Relaxed structures: Fm-3m TiN(100) on R-3c Ni3C(10-14)

10 cells of TiN(100) on 3 of Ni3C(10-14), with [01-3] along [20-2-1]; the film is strained by +1.9% and +1.0% in the plane and −0.4% along its normal. The learned potential PET-MAD placed the film on the substrate, for up to three pairs of terminations. DFT then relaxed up to 6 Å on each side of the interface, with the rest of the substrate held and the rest of the film rigid, and the same atoms of each slab alone.

The interface (30 C, 60 N, 90 Ni and 60 Ti atoms), relaxed in r2SCAN+rVV10:
240
Lattice="0 6.7619 0 -13.644 0 0 0 0 38.4" pbc="T T F"
C -11.315 1.636 7.369
C -6.767 1.636 7.369
C -2.219 1.636 7.369
C -11.425 5.019 7.369
C -6.877 5.019 7.369
C -2.329 5.019 7.369
Ni -10.708 3.353 7.504
Ni -6.16 3.353 7.504
Ni -1.612 3.353 7.504
Ni -12.036 6.735 7.505
Ni -7.488 6.735 7.505
Ni -2.941 6.735 7.505
Ni -9.821 0.936 8.155
Ni -5.273 0.936 8.155
Ni -0.725 0.936 8.155
Ni -12.915 4.316 8.155
Ni -8.367 4.316 8.155
Ni -3.819 4.316 8.155
Ni -12.14 2.004 8.976
Ni -7.592 2.004 8.976
Ni -3.044 2.004 8.976
Ni -10.597 5.387 8.972
Ni -6.049 5.387 8.972
Ni -1.501 5.387 8.972
C -9.095 1.304 9.824
C -4.548 1.304 9.824
C 0 1.304 9.824
C -9.096 4.684 9.823
C -4.548 4.684 9.823
C 0 4.684 9.823
Ni -9.885 2.994 9.854
Ni -5.337 2.994 9.854
Ni -0.789 2.994 9.854
Ni -12.856 6.374 9.857
Ni -8.308 6.374 9.857
Ni -3.76 6.374 9.857
Ni -10.628 0.603 10.627
Ni -6.08 0.603 10.627
Ni -1.532 0.603 10.627
Ni -12.11 3.985 10.626
Ni -7.562 3.985 10.626
Ni -3.014 3.985 10.626
Ni -12.902 1.667 11.498
Ni -8.354 1.667 11.498
Ni -3.806 1.667 11.498
Ni -9.838 5.046 11.498
Ni -5.29 5.046 11.498
Ni -0.742 5.046 11.498
C -11.37 0.966 12.296
C -6.822 0.966 12.296
C -2.274 0.966 12.296
Ni -10.577 2.656 12.296
Ni -6.029 2.656 12.296
Ni -1.481 2.656 12.296
C -11.37 4.347 12.296
C -6.822 4.347 12.296
C -2.274 4.347 12.296
Ni -12.163 6.037 12.296
Ni -7.615 6.037 12.296
Ni -3.067 6.037 12.296
Ni -9.836 0.272 13.104
Ni -5.288 0.272 13.104
Ni -0.741 0.272 13.104
Ni -12.903 3.653 13.104
Ni -8.355 3.653 13.104
Ni -3.808 3.653 13.104
Ni -12.122 1.27 13.961
Ni -7.546 1.346 13.952
Ni -3.048 1.335 13.973
Ni -10.626 4.701 13.951
Ni -6.048 4.726 13.964
Ni -1.579 4.683 14.002
Ni -9.874 2.322 14.743
Ni -12.877 5.626 14.746
Ni -3.794 5.721 14.687
C -9.068 0.642 14.761
C -0.011 0.572 14.793
C -4.551 0.654 14.835
Ni -5.346 2.337 14.792
Ni -0.806 2.263 14.83
C -9.104 4.039 14.772
C -4.524 4.007 14.825
C -0.047 3.957 14.762
Ni -8.275 5.717 14.758
Ni -12.097 3.229 15.44
Ni -1.619 0 15.547
Ni -7.523 3.416 15.51
Ni -10.562 6.607 15.525
Ni -6.072 0.035 15.68
Ni -3.072 3.234 15.656
Ni -8.245 1.163 16.333
Ni -12.689 0.736 16.363
Ni -9.954 4.347 16.406
Ni -0.773 4.283 16.424
Ni -5.29 4.488 16.466
Ni -3.885 0.981 16.595
Ni -2.98 5.236 16.907
C -11.397 3.351 17.113
C -6.921 3.92 17.166
Ni -7.698 5.648 17.236
C -2.33 0.278 17.315
Ni -10.426 1.676 17.263
Ni -1.651 2.046 17.298
Ni -12.156 5.111 17.318
C -11.114 6.68 17.292
C -6.799 0.524 17.362
Ni -6.045 2.237 17.355
Ni -12.936 2.592 17.792
C -2.151 3.786 17.764
Ni -0.643 6.572 17.835
Ni -8.496 3.343 17.924
Ni -3.863 3.415 18.486
Ni -9.898 5.964 18.563
Ni -5.521 0.133 18.663
Ni -7.984 1.176 18.708
Ni -12.122 0.445 18.763
Ni -10.816 3.445 18.818
Ni -6.364 4.34 18.831
Ni -0.57 4.371 18.75
Ni -2.841 6.215 18.907
N -4.039 3.078 20.446
Ti -10.164 1.106 20.495
N -8.153 1.718 20.527
Ti -12.998 2.429 20.463
Ti -6.089 2.372 20.471
Ti -8.83 3.794 20.464
Ti -11.609 5.154 20.542
N -9.511 5.8 20.509
Ti -0.684 6.524 20.488
N -12.29 0.424 20.596
N -5.404 0.373 20.554
Ti -3.375 1.132 20.585
N -1.355 1.76 20.6
N -10.886 3.116 20.616
Ti -2.054 3.714 20.564
N -6.783 4.433 20.616
N -13.633 4.469 20.558
Ti -4.701 5.125 20.569
Ti -7.477 6.394 20.551
N -2.716 5.795 20.67
Ti -12.26 0.414 22.623
Ti -5.435 0.378 22.629
N -10.198 1.071 22.568
N -3.387 1.073 22.611
Ti -8.143 1.749 22.612
N -12.941 2.436 22.581
N -6.108 2.404 22.566
Ti -10.893 3.097 22.616
Ti -4.09 3.101 22.643
N -8.842 3.766 22.576
N -2.024 3.773 22.614
Ti -6.797 4.42 22.638
Ti -13.624 4.463 22.627
N -11.576 5.138 22.585
N -4.747 5.12 22.613
Ti -9.528 5.797 22.62
N -7.478 6.468 22.591
N -0.656 6.486 22.596
Ti -1.32 1.746 22.672
Ti -2.684 5.812 22.652
N -12.25 0.397 24.725
N -5.434 0.39 24.727
Ti -10.199 1.073 24.717
Ti -3.381 1.081 24.721
N -8.161 1.741 24.72
Ti -12.938 2.422 24.727
Ti -6.121 2.413 24.718
N -10.889 3.1 24.723
N -4.067 3.095 24.73
Ti -8.842 3.771 24.72
Ti -2.012 3.769 24.723
N -6.797 4.445 24.73
N -13.614 4.453 24.729
Ti -11.563 5.13 24.713
Ti -4.747 5.117 24.725
N -9.526 5.802 24.722
N -2.703 5.802 24.742
Ti -7.49 6.471 24.715
Ti -0.654 6.487 24.732
N -1.334 1.749 24.753
Ti -12.254 0.394 26.834
Ti -5.432 0.394 26.834
N -10.204 1.068 26.807
N -3.382 1.068 26.807
Ti -8.161 1.746 26.834
Ti -1.339 1.746 26.834
N -12.933 2.421 26.807
N -6.111 2.421 26.807
Ti -10.889 3.098 26.834
Ti -4.067 3.098 26.834
N -8.84 3.773 26.807
N -2.018 3.773 26.807
Ti -13.618 4.451 26.834
Ti -6.796 4.451 26.834
N -11.569 5.125 26.807
N -4.747 5.125 26.807
Ti -9.525 5.803 26.834
Ti -2.703 5.803 26.834
N -7.475 6.478 26.807
N -0.653 6.478 26.807
N -12.251 0.391 28.925
N -5.428 0.391 28.925
Ti -10.206 1.068 28.905
Ti -3.384 1.068 28.905
N -8.157 1.744 28.925
N -1.335 1.744 28.925
Ti -12.934 2.421 28.905
Ti -6.112 2.421 28.905
N -10.886 3.096 28.925
N -4.064 3.096 28.925
Ti -8.841 3.773 28.905
Ti -2.019 3.773 28.905
N -13.615 4.449 28.925
N -6.793 4.449 28.925
Ti -11.57 5.126 28.905
Ti -4.748 5.126 28.905
N -9.522 5.801 28.925
N -2.7 5.801 28.925
Ti -7.477 6.478 28.905
Ti -0.655 6.478 28.905
Ti -12.251 0.392 30.891
Ti -5.429 0.392 30.891
Ti -8.158 1.744 30.891
Ti -1.336 1.744 30.891
Ti -10.886 3.096 30.891
Ti -4.064 3.096 30.891
Ti -13.615 4.449 30.891
Ti -6.793 4.449 30.891
Ti -9.522 5.801 30.891
Ti -2.7 5.801 30.891
N -10.203 1.07 31.058
N -3.381 1.07 31.058
N -12.932 2.422 31.058
N -6.11 2.422 31.058
N -8.839 3.774 31.058
N -2.017 3.774 31.058
N -11.568 5.127 31.058
N -4.746 5.127 31.058
N -7.474 6.479 31.058
N -0.652 6.479 31.058

The strained slab of Fm-3m TiN(100) alone (60 N and 60 Ti atoms), relaxed in r2SCAN+rVV10:
120
Lattice="0 6.7619 0 -13.644 0 0 0 0 24" pbc="T T F"
N -12.253 0.393 6.717
N -5.431 0.393 6.717
N -8.16 1.746 6.717
N -1.338 1.745 6.717
N -10.889 3.098 6.717
N -4.067 3.098 6.717
N -13.617 4.45 6.717
N -6.795 4.45 6.717
N -9.524 5.803 6.717
N -2.702 5.803 6.717
Ti -10.207 1.069 6.879
Ti -3.385 1.069 6.879
Ti -12.935 2.422 6.879
Ti -6.113 2.422 6.879
Ti -8.843 3.774 6.879
Ti -2.02 3.774 6.879
Ti -11.571 5.126 6.879
Ti -4.749 5.127 6.879
Ti -7.477 6.479 6.879
Ti -0.656 6.479 6.879
N -10.206 1.069 8.841
N -3.385 1.069 8.841
N -12.935 2.422 8.841
N -6.113 2.422 8.841
N -8.842 3.774 8.841
N -2.02 3.774 8.841
N -11.571 5.127 8.841
N -4.749 5.127 8.841
N -7.478 6.479 8.841
N -0.656 6.479 8.841
Ti -12.253 0.393 8.874
Ti -5.431 0.393 8.874
Ti -8.16 1.746 8.874
Ti -1.337 1.746 8.874
Ti -10.889 3.098 8.874
Ti -4.066 3.098 8.874
Ti -13.617 4.45 8.874
Ti -6.795 4.451 8.874
Ti -9.524 5.803 8.874
Ti -2.702 5.803 8.874
Ti -10.206 1.069 10.929
Ti -3.385 1.07 10.929
Ti -12.935 2.422 10.929
Ti -6.113 2.422 10.929
Ti -8.842 3.774 10.929
Ti -2.02 3.774 10.929
Ti -11.571 5.126 10.929
Ti -4.748 5.127 10.929
Ti -7.477 6.479 10.929
Ti -0.656 6.479 10.929
N -12.253 0.393 10.977
N -5.431 0.393 10.977
N -8.16 1.745 10.976
N -1.337 1.746 10.977
N -10.888 3.098 10.976
N -4.066 3.098 10.977
N -13.617 4.45 10.976
N -6.795 4.45 10.977
N -9.524 5.803 10.977
N -2.702 5.803 10.977
N -10.205 1.069 13.039
N -3.383 1.069 13.039
N -12.933 2.421 13.039
N -6.111 2.421 13.039
N -8.84 3.774 13.039
N -2.018 3.774 13.039
N -11.569 5.126 13.039
N -4.747 5.126 13.039
N -7.476 6.478 13.039
N -0.654 6.478 13.039
Ti -12.254 0.394 13.066
Ti -5.432 0.394 13.066
Ti -8.161 1.747 13.066
Ti -1.339 1.747 13.066
Ti -10.89 3.099 13.066
Ti -4.068 3.099 13.066
Ti -13.618 4.452 13.066
Ti -6.796 4.452 13.066
Ti -9.525 5.804 13.066
Ti -2.703 5.804 13.066
Ti -10.206 1.069 15.137
Ti -3.384 1.069 15.137
Ti -12.935 2.421 15.137
Ti -6.113 2.421 15.137
Ti -8.842 3.774 15.137
Ti -2.02 3.774 15.137
Ti -11.57 5.126 15.137
Ti -4.748 5.126 15.137
Ti -7.477 6.479 15.137
Ti -0.655 6.479 15.137
N -12.251 0.392 15.157
N -5.429 0.392 15.157
N -8.158 1.744 15.157
N -1.336 1.744 15.157
N -10.886 3.097 15.157
N -4.064 3.097 15.157
N -13.615 4.449 15.157
N -6.793 4.449 15.157
N -9.522 5.802 15.157
N -2.7 5.802 15.157
Ti -12.251 0.392 17.123
Ti -5.429 0.392 17.123
Ti -8.158 1.745 17.123
Ti -1.336 1.745 17.123
Ti -10.887 3.097 17.123
Ti -4.065 3.097 17.123
Ti -13.616 4.45 17.123
Ti -6.794 4.45 17.123
Ti -9.522 5.802 17.123
Ti -2.7 5.802 17.123
N -10.204 1.07 17.29
N -3.382 1.07 17.29
N -12.932 2.423 17.29
N -6.11 2.423 17.29
N -8.839 3.775 17.29
N -2.017 3.775 17.29
N -11.568 5.127 17.29
N -4.746 5.127 17.29
N -7.475 6.48 17.29
N -0.653 6.48 17.29

The interface (30 C, 60 N, 90 Ni and 60 Ti atoms), relaxed in r2SCAN+rVV10:
240
Lattice="0 6.7619 0 -13.644 0 0 0 0 38.4" pbc="T T F"
Ni -12.059 2.009 7.441
Ni -7.511 2.009 7.441
Ni -2.963 2.009 7.441
Ni -10.677 5.391 7.44
Ni -6.129 5.391 7.44
Ni -1.581 5.391 7.44
C -13.64 1.337 7.917
C -9.092 1.337 7.917
C -4.544 1.337 7.917
C -9.099 4.717 7.919
C -4.551 4.717 7.919
C -0.003 4.717 7.919
Ni -9.841 3.026 8.05
Ni -5.293 3.026 8.05
Ni -0.745 3.026 8.05
Ni -12.899 6.407 8.048
Ni -8.351 6.407 8.048
Ni -3.803 6.407 8.048
Ni -10.592 0.65 8.768
Ni -6.044 0.65 8.768
Ni -1.496 0.65 8.768
Ni -12.144 4.032 8.768
Ni -7.596 4.032 8.768
Ni -3.048 4.032 8.768
Ni -12.938 1.657 9.693
Ni -8.39 1.657 9.693
Ni -3.842 1.657 9.693
Ni -9.8 5.037 9.695
Ni -5.252 5.037 9.695
Ni -0.704 5.037 9.695
C -11.373 0.989 10.451
C -6.825 0.989 10.451
C -2.277 0.989 10.451
Ni -10.6 2.677 10.473
Ni -6.052 2.677 10.473
Ni -1.504 2.677 10.473
C -11.366 4.371 10.451
C -6.818 4.371 10.451
C -2.27 4.371 10.451
Ni -12.142 6.058 10.472
Ni -7.594 6.058 10.472
Ni -3.046 6.058 10.472
Ni -9.846 0.284 11.267
Ni -5.298 0.284 11.267
Ni -0.75 0.284 11.267
Ni -12.893 3.665 11.267
Ni -8.345 3.665 11.267
Ni -3.797 3.665 11.267
Ni -12.111 1.338 12.13
Ni -7.562 1.338 12.13
Ni -3.014 1.338 12.13
Ni -10.629 4.719 12.13
Ni -6.081 4.719 12.13
Ni -1.534 4.719 12.13
C -9.096 0.644 12.938
C -4.548 0.644 12.938
C 0 0.644 12.938
Ni -9.889 2.334 12.938
Ni -5.341 2.334 12.938
Ni -0.793 2.334 12.938
C -9.096 4.025 12.938
C -4.548 4.025 12.938
C 0 4.025 12.938
Ni -12.851 5.715 12.938
Ni -8.303 5.715 12.938
Ni -3.755 5.715 12.938
Ni -3.005 3.314 13.682
Ni -7.542 3.369 13.738
Ni -6.079 6.711 13.744
Ni -1.529 6.696 13.737
Ni -12.113 3.319 13.773
Ni -10.628 6.721 13.769
Ni -12.892 0.974 14.624
Ni -8.37 1.037 14.573
Ni -3.83 0.992 14.628
Ni -9.871 4.398 14.591
Ni -5.295 4.409 14.597
Ni -0.702 4.359 14.616
C -2.254 3.657 15.325
C -6.858 0.326 15.397
C -2.299 0.274 15.411
Ni -1.492 1.942 15.369
Ni -6.088 2.03 15.418
Ni -3.068 5.349 15.377
Ni -12.118 5.362 15.391
Ni -7.631 5.403 15.427
C -11.368 0.303 15.472
Ni -10.575 1.974 15.452
C -11.34 3.669 15.479
C -6.806 3.748 15.465
Ni -3.784 3.042 16.142
Ni -8.445 3.085 16.073
Ni -12.889 2.948 16.219
Ni -0.757 6.314 16.187
Ni -5.319 6.444 16.229
Ni -9.888 6.312 16.318
Ni -7.838 0.722 16.942
Ni -1.577 3.865 17.037
Ni -2.982 0.526 17.133
Ni -5.881 4.21 17.074
Ni -12.136 0.685 17.164
Ni -10.51 3.981 17.18
Ni -5.109 1.797 17.658
Ni -12.851 4.975 17.695
Ni -0.757 1.545 17.829
C -8.938 3.327 17.844
C -4.649 0.027 17.916
C -0.075 3.291 17.892
C -4.354 3.445 17.892
Ni -3.747 5.146 17.918
C -13.64 6.622 17.864
C -9.11 6.691 18.004
Ni -7.279 2.658 18.133
Ni -8.292 5.017 18.431
Ni -9.688 1.721 18.489
Ni -2.925 2.491 18.634
Ni -12.116 2.837 18.646
Ni -1.372 5.631 18.625
Ni -10.727 6.057 18.647
Ni -6.366 0.103 18.693
Ti -4.795 1.363 20.447
Ti -7.496 2.706 20.442
Ti -0.651 2.7 20.372
Ti -10.245 4 20.38
N -8.179 4.702 20.448
N -1.375 4.782 20.436
Ti -13.009 5.455 20.429
Ti -8.819 6.754 20.391
Ti -2.104 0.098 20.487
N -6.828 0.634 20.485
Ti -11.627 1.27 20.485
N -9.541 1.994 20.464
N -2.741 2.069 20.466
N -12.268 3.357 20.474
N -5.453 3.39 20.55
Ti -3.424 4.141 20.486
Ti -6.097 5.305 20.516
N -10.95 6.048 20.5
N -13.629 0.704 20.563
N -4.084 6.114 20.579
N -2.05 0.023 22.537
Ti -6.822 0.668 22.549
N -11.595 1.341 22.527
N -4.782 1.357 22.524
N -7.504 2.69 22.528
N -0.684 2.724 22.495
Ti -12.281 3.379 22.537
N -10.237 4.035 22.48
N -3.405 4.077 22.537
Ti -1.355 4.76 22.537
N -12.969 5.407 22.504
N -6.148 5.398 22.54
Ti -10.92 6.048 22.542
N -8.869 6.738 22.5
Ti -0.009 0.689 22.58
Ti -9.55 2.01 22.55
Ti -2.724 2.065 22.552
Ti -5.466 3.351 22.59
Ti -8.21 4.72 22.556
Ti -4.089 6.103 22.593
Ti -11.596 1.346 24.647
N -9.554 2.021 24.65
Ti -7.518 2.694 24.645
Ti -0.678 2.711 24.643
N -12.278 3.379 24.647
Ti -10.235 4.052 24.641
Ti -3.398 4.059 24.647
Ti -12.972 5.402 24.64
Ti -6.147 5.402 24.649
N -10.916 6.08 24.646
Ti -8.867 6.757 24.648
Ti -2.043 0.012 24.651
N -6.829 0.669 24.656
N 0 0.68 24.676
Ti -4.783 1.356 24.65
N -2.729 2.034 24.655
N -5.46 3.381 24.68
N -8.192 4.726 24.653
N -1.365 4.736 24.652
N -4.095 6.089 24.683
N -11.597 1.351 26.735
N -4.775 1.351 26.735
N -7.504 2.703 26.735
N -0.682 2.703 26.735
N -10.233 4.055 26.735
N -3.411 4.055 26.735
N -12.961 5.408 26.735
N -6.139 5.408 26.735
N -8.868 6.76 26.735
N -2.046 6.76 26.735
Ti -6.825 0.676 26.762
Ti -0.003 0.676 26.762
Ti -9.553 2.029 26.762
Ti -2.732 2.029 26.762
Ti -12.282 3.381 26.762
Ti -5.46 3.381 26.762
Ti -8.189 4.733 26.762
Ti -1.367 4.733 26.762
Ti -10.918 6.086 26.762
Ti -4.096 6.086 26.762
Ti -11.599 1.351 28.833
Ti -4.777 1.351 28.833
Ti -7.505 2.703 28.833
Ti -0.683 2.703 28.833
Ti -10.234 4.056 28.833
Ti -3.412 4.056 28.833
Ti -12.963 5.408 28.833
Ti -6.141 5.408 28.833
Ti -8.87 6.76 28.833
Ti -2.048 6.76 28.833
N -6.822 0.674 28.853
N 0 0.674 28.853
N -9.55 2.026 28.853
N -2.728 2.026 28.853
N -12.279 3.379 28.853
N -5.457 3.379 28.853
N -8.186 4.731 28.853
N -1.364 4.731 28.853
N -10.915 6.083 28.853
N -4.093 6.083 28.853
Ti -6.822 0.674 30.82
Ti 0 0.674 30.82
Ti -9.55 2.027 30.82
Ti -2.728 2.027 30.82
Ti -12.279 3.379 30.82
Ti -5.457 3.379 30.82
Ti -8.186 4.731 30.82
Ti -1.364 4.731 30.82
Ti -10.915 6.084 30.82
Ti -4.093 6.084 30.82
N -8.867 0 30.986
N -2.045 0 30.986
N -11.596 1.352 30.986
N -4.774 1.352 30.986
N -7.503 2.704 30.986
N -0.681 2.704 30.986
N -10.232 4.057 30.986
N -3.41 4.057 30.986
N -12.96 5.409 30.986
N -6.138 5.409 30.986

The interface (30 C, 60 N, 90 Ni and 60 Ti atoms), relaxed in r2SCAN+rVV10:
240
Lattice="0 6.7619 0 -13.644 0 0 0 0 38.4" pbc="T T F"
Ni -10.165 0.908 7.252
Ni -5.617 0.908 7.252
Ni -1.069 0.908 7.252
Ni -12.573 4.288 7.251
Ni -8.025 4.288 7.251
Ni -3.477 4.288 7.251
Ni -12.119 2.062 7.971
Ni -7.571 2.062 7.971
Ni -3.023 2.062 7.971
Ni -10.619 5.443 7.97
Ni -6.071 5.443 7.97
Ni -1.523 5.443 7.97
C -13.637 1.329 8.614
C -9.089 1.329 8.614
C -4.541 1.329 8.614
C -9.101 4.71 8.613
C -4.553 4.71 8.613
C -0.004 4.71 8.613
Ni -9.92 3.028 8.685
Ni -5.372 3.028 8.685
Ni -0.824 3.028 8.685
Ni -12.819 6.408 8.684
Ni -8.271 6.408 8.684
Ni -3.723 6.408 8.684
Ni -10.614 0.623 9.565
Ni -6.066 0.623 9.565
Ni -1.518 0.623 9.565
Ni -12.124 4.005 9.565
Ni -7.576 4.005 9.565
Ni -3.028 4.005 9.565
Ni -12.929 1.656 10.371
Ni -8.381 1.656 10.371
Ni -3.833 1.656 10.371
Ni -9.811 5.036 10.371
Ni -5.263 5.036 10.371
Ni -0.715 5.036 10.371
C -11.387 0.989 11.192
C -6.84 0.989 11.192
C -2.292 0.989 11.192
Ni -10.581 2.671 11.203
Ni -6.032 2.671 11.203
Ni -1.485 2.671 11.203
C -11.352 4.371 11.192
C -6.804 4.371 11.192
C -2.256 4.371 11.192
Ni -12.161 6.052 11.203
Ni -7.613 6.052 11.203
Ni -3.065 6.052 11.203
Ni -9.849 0.28 12.003
Ni -5.301 0.28 12.003
Ni -0.753 0.28 12.003
Ni -12.89 3.661 12.003
Ni -8.342 3.661 12.003
Ni -3.794 3.661 12.003
Ni -12.111 1.338 12.861
Ni -7.562 1.338 12.861
Ni -3.014 1.338 12.861
Ni -10.629 4.719 12.861
Ni -6.081 4.719 12.861
Ni -1.534 4.719 12.861
C -9.096 0.644 13.669
C -4.548 0.644 13.669
C 0 0.644 13.669
Ni -9.889 2.334 13.669
Ni -5.341 2.334 13.669
Ni -0.793 2.334 13.669
C -9.096 4.025 13.669
C -4.548 4.025 13.669
C 0 4.025 13.669
Ni -12.851 5.715 13.669
Ni -8.303 5.715 13.669
Ni -3.755 5.715 13.669
Ni -1.546 0.008 14.435
Ni -2.996 3.338 14.449
Ni -12.14 3.3 14.518
Ni -7.571 3.35 14.472
Ni -10.599 6.686 14.478
Ni -6.083 6.727 14.511
Ni -12.776 0.982 15.255
Ni -8.379 0.993 15.348
Ni -3.785 1.047 15.348
Ni -9.949 4.318 15.319
Ni -5.313 4.42 15.34
Ni -0.751 4.485 15.269
C -2.188 0.403 16.103
Ni -10.588 1.897 16.081
Ni -6.099 2.028 16.089
C -2.229 3.774 16.088
Ni -12.124 5.332 16.089
Ni -3.025 5.471 16.051
C -6.879 0.317 16.2
C -6.85 3.734 16.158
Ni -7.701 5.393 16.187
C -11.561 3.495 16.257
Ni -1.298 2.123 16.381
C -11.684 0.37 16.668
Ni -0.573 6.448 16.779
Ni -8.404 2.988 16.918
Ni -3.751 3.124 16.863
Ni -9.951 6.369 16.886
Ni -5.343 6.426 16.976
Ni -12.512 2.033 17.461
Ni -1.393 4.239 17.718
Ni -2.876 0.766 17.752
Ni -10.688 4.055 17.775
Ni -6.13 4.157 17.816
Ni -7.643 0.689 17.878
C -0.543 2.58 18.131
Ni -5.169 1.753 18.265
Ni -3.781 5.161 18.344
C -0.154 5.676 18.395
C -9.3 0.095 18.468
C -4.372 0.142 18.507
C -9.129 3.374 18.5
C -4.544 3.493 18.481
Ni -11.942 6.402 18.481
Ni -10.047 1.792 18.697
Ni -13.012 3.978 18.82
Ni -8.674 5.129 18.813
Ni -0.646 0.848 18.863
Ti -9.642 0.141 20.611
Ti -2.991 0.122 20.581
Ti -12.356 1.547 20.635
Ti -8.271 2.872 20.596
Ti -1.556 2.861 20.628
Ti -4.286 4.145 20.64
Ti -11.038 4.246 20.595
Ti -0.207 5.576 20.59
N -11.702 6.266 20.608
N -0.86 0.832 20.698
N -7.592 0.858 20.719
Ti -5.623 1.5 20.686
N -10.399 2.169 20.655
N -3.517 2.181 20.746
N -13.08 3.535 20.685
N -6.314 3.529 20.737
N -8.981 4.922 20.721
N -2.211 4.881 20.676
Ti -6.904 5.591 20.753
N -4.983 6.216 20.795
N -9.69 0.166 22.731
N -2.877 0.151 22.708
Ti -0.85 0.815 22.721
N -12.421 1.511 22.687
N -5.601 1.51 22.75
Ti -10.356 2.191 22.744
N -8.332 2.869 22.709
N -1.506 2.862 22.689
Ti -13.085 3.568 22.73
N -11.06 4.224 22.684
Ti -2.215 4.895 22.749
N -0.15 5.573 22.712
Ti -11.735 6.25 22.732
Ti -7.651 0.852 22.793
Ti -3.542 2.18 22.767
Ti -6.293 3.53 22.794
N -4.242 4.203 22.751
Ti -9.034 4.891 22.765
N -6.97 5.57 22.753
Ti -4.893 6.241 22.803
N -0.827 0.835 24.84
Ti -12.424 1.508 24.829
Ti -8.342 2.858 24.849
Ti -1.504 2.874 24.839
N -13.11 3.539 24.843
Ti -11.067 4.219 24.834
Ti -0.142 5.571 24.847
N -11.745 6.248 24.848
Ti -9.707 0.168 24.851
Ti -2.873 0.15 24.85
N -7.656 0.837 24.881
Ti -5.603 1.52 24.859
N -10.385 2.191 24.851
N -3.552 2.183 24.876
N -6.289 3.54 24.886
Ti -4.233 4.206 24.858
N -9.021 4.896 24.858
N -2.186 4.891 24.865
Ti -6.971 5.569 24.852
N -4.922 6.243 24.887
N -9.695 0.159 26.938
N -2.873 0.159 26.938
N -12.424 1.511 26.938
N -5.602 1.511 26.938
N -8.331 2.864 26.938
N -1.509 2.864 26.938
N -11.06 4.216 26.938
N -4.238 4.216 26.938
N -6.967 5.568 26.938
N -0.145 5.568 26.938
Ti -7.652 0.837 26.965
Ti -0.83 0.837 26.965
Ti -10.381 2.189 26.965
Ti -3.559 2.189 26.965
Ti -13.109 3.542 26.965
Ti -6.287 3.542 26.965
Ti -9.016 4.894 26.965
Ti -2.194 4.894 26.965
Ti -11.745 6.246 26.965
Ti -4.923 6.246 26.965
Ti -9.697 0.159 29.036
Ti -2.875 0.159 29.036
Ti -12.426 1.512 29.036
Ti -5.604 1.512 29.036
Ti -8.333 2.864 29.036
Ti -1.511 2.864 29.036
Ti -11.062 4.216 29.036
Ti -4.239 4.216 29.036
Ti -6.968 5.569 29.036
Ti -0.146 5.569 29.036
N -7.649 0.835 29.056
N -0.827 0.835 29.056
N -10.377 2.187 29.056
N -3.555 2.187 29.056
N -13.106 3.539 29.056
N -6.284 3.539 29.056
N -9.013 4.892 29.056
N -2.191 4.892 29.056
N -11.742 6.244 29.056
N -4.92 6.244 29.056
Ti -7.649 0.835 31.022
Ti -0.827 0.835 31.022
Ti -10.378 2.187 31.022
Ti -3.556 2.187 31.022
Ti -13.107 3.54 31.022
Ti -6.285 3.54 31.022
Ti -9.013 4.892 31.022
Ti -2.191 4.892 31.022
Ti -11.742 6.245 31.022
Ti -4.92 6.245 31.022
N -9.694 0.16 31.189
N -2.873 0.16 31.189
N -12.423 1.513 31.189
N -5.601 1.513 31.189
N -8.33 2.865 31.189
N -1.508 2.865 31.189
N -11.059 4.218 31.189
N -4.237 4.218 31.189
N -6.966 5.57 31.189
N -0.144 5.57 31.189
